Relaxed structures: GaN/In0.1875Al0.8125N on AlN(0001)

Each layer is strained to the substrate's lattice, and an alloy is one quasirandom cell.

A superlattice of the two layers (Al18Ga24In6N48), relaxed in r2SCAN:
96
Lattice="6.204 0 0 -3.102 5.3728 0 0 0 31.3465" pbc="T T T"
N 1.55 0.862 0.628
N 4.654 0.862 0.628
N 0 3.596 0.582
N 3.102 3.572 0.839
Ga 0 1.79 1.285
Ga 3.102 1.744 1.351
Ga -1.524 4.472 1.381
Ga 1.524 4.472 1.381
N 0 1.788 3.244
N 3.102 1.768 3.286
N -1.538 4.472 3.305
N 1.538 4.472 3.305
Ga 3.102 3.568 3.94
Ga 1.544 0.893 3.957
Ga 4.66 0.893 3.957
Ga 0 3.564 3.973
N 1.547 0.894 5.891
N 4.657 0.894 5.891
N 0 3.573 5.902
N 3.102 3.576 5.881
Ga 0 1.784 6.576
Ga 3.102 1.788 6.56
Ga -1.554 4.474 6.56
Ga 1.554 4.474 6.56
N 0 1.789 8.508
N 3.102 1.79 8.496
N -1.552 4.48 8.496
N 1.552 4.48 8.496
Ga 1.553 0.896 9.178
Ga 4.651 0.896 9.178
Ga 0 3.584 9.166
Ga 3.102 3.581 9.166
N 1.554 0.901 11.116
N 4.651 0.901 11.116
N 0 3.588 11.098
N 3.102 3.585 11.098
Ga 0 1.803 11.779
Ga 3.102 1.804 11.792
Ga -1.552 4.476 11.773
Ga 1.552 4.476 11.773
N 0 1.813 13.716
N 3.102 1.817 13.736
N -1.554 4.472 13.703
N 1.554 4.472 13.703
Ga 1.546 0.892 14.358
Ga 4.658 0.892 14.358
Ga 0 3.602 14.403
Ga 3.102 3.61 14.427
N 1.539 0.761 16.251
N 4.666 0.761 16.251
N 0 3.703 16.349
N 3.102 3.72 16.395
Al -1.532 4.494 17.014
Al 1.532 4.494 17.014
In 0 1.785 17.148
In 3.102 1.771 17.106
N -1.426 4.57 18.924
N 1.426 4.57 18.924
N 3.102 1.662 19.204
N 0 1.794 19.277
Al 0 3.631 19.699
In 3.102 3.644 19.747
Al 1.56 0.871 19.778
Al 4.644 0.871 19.778
N 0 3.606 21.608
N 1.553 0.874 21.667
N 4.651 0.874 21.667
N 3.102 3.584 21.841
Al 0 1.801 22.242
Al 3.102 1.771 22.308
Al -1.533 4.475 22.316
Al 1.533 4.475 22.316
N 0 1.809 24.137
N 3.102 1.794 24.187
N -1.539 4.47 24.171
N 1.539 4.47 24.171
Al 1.544 0.888 24.745
Al 4.66 0.888 24.745
Al 0 3.592 24.795
Al 3.102 3.6 24.785
N 1.535 0.762 26.574
N 4.669 0.762 26.574
N 0 3.697 26.669
N 3.102 3.713 26.692
Al -1.537 4.49 27.334
Al 1.537 4.49 27.334
In 3.102 1.771 27.43
In 0 1.784 27.479
N -1.431 4.559 29.25
N 1.431 4.559 29.25
N 3.102 1.658 29.526
N 0 1.79 29.6
Al 0 3.625 30.018
Al 1.559 0.863 30.093
Al 4.645 0.863 30.093
In 3.102 3.636 30.095

A superlattice of the two layers (Al20Ga24In4N48), relaxed in r2SCAN:
96
Lattice="6.204 0 0 -3.102 5.3728 0 0 0 31.3465" pbc="T T T"
N 0 1.789 0.586
N 3.102 1.769 0.628
N -1.538 4.472 0.645
N 1.538 4.472 0.645
Ga 1.544 0.893 1.32
Ga 4.66 0.893 1.32
Ga 0 3.565 1.334
Ga 3.102 3.569 1.303
N 1.547 0.89 3.266
N 4.657 0.89 3.266
N 0 3.569 3.275
N 3.102 3.573 3.256
Ga 3.102 1.784 3.943
Ga -1.554 4.469 3.943
Ga 1.554 4.469 3.943
Ga 0 1.782 3.96
N 0 1.783 5.904
N 3.102 1.784 5.892
N -1.552 4.471 5.892
N 1.552 4.47 5.892
Ga 1.553 0.887 6.578
Ga 4.651 0.887 6.578
Ga 0 3.578 6.576
Ga 3.102 3.575 6.576
N 1.553 0.889 8.525
N 4.65 0.889 8.525
N 0 3.58 8.524
N 3.102 3.577 8.524
Ga 0 1.787 9.197
Ga 3.102 1.788 9.21
Ga -1.553 4.472 9.21
Ga 1.552 4.472 9.21
N 0 1.789 11.141
N 3.102 1.792 11.16
N -1.554 4.474 11.16
N 1.554 4.474 11.16
Ga 1.546 0.897 11.831
Ga 4.658 0.897 11.831
Ga 0 3.574 11.832
Ga 3.102 3.58 11.856
N 1.54 0.903 13.775
N 4.664 0.903 13.775
N 0 3.571 13.776
N 3.102 3.583 13.817
Ga 0 1.792 14.497
Ga 3.102 1.771 14.461
Ga -1.534 4.49 14.459
Ga 1.534 4.49 14.459
N 3.102 1.653 16.394
N -1.429 4.554 16.393
N 1.429 4.554 16.393
N 0 1.794 16.482
Al 1.561 0.895 17.081
Al 4.643 0.895 17.081
Al 0 3.597 17.074
In 3.102 3.585 17.122
N 1.557 0.901 18.999
N 4.647 0.901 18.999
N 0 3.594 18.985
N 3.102 3.589 19.22
Al 0 1.804 19.621
Al 3.102 1.782 19.687
Al -1.531 4.491 19.671
Al 1.531 4.491 19.671
N 0 1.812 21.525
N -1.538 4.485 21.545
N 1.538 4.485 21.545
N 3.102 1.8 21.576
Al 1.544 0.895 22.146
Al 4.66 0.895 22.146
Al 0 3.602 22.179
Al 3.102 3.612 22.168
N 1.536 0.772 23.985
N 4.669 0.772 23.985
N 0 3.703 24.071
N 3.102 3.722 24.093
Al -1.536 4.498 24.747
Al 1.536 4.498 24.747
In 0 1.793 24.903
In 3.102 1.783 24.851
N -1.429 4.564 26.68
N 1.429 4.565 26.68
N 3.102 1.663 26.96
N 0 1.794 27.042
Al 1.561 0.866 27.542
Al 4.643 0.866 27.542
Al 0 3.631 27.47
In 3.102 3.643 27.53
N 1.553 0.866 29.443
N 4.651 0.866 29.443
N 0 3.602 29.402
N 3.102 3.579 29.639
Al 0 1.789 30.027
Al 3.102 1.757 30.092
Al -1.532 4.476 30.12
Al 1.532 4.476 30.12
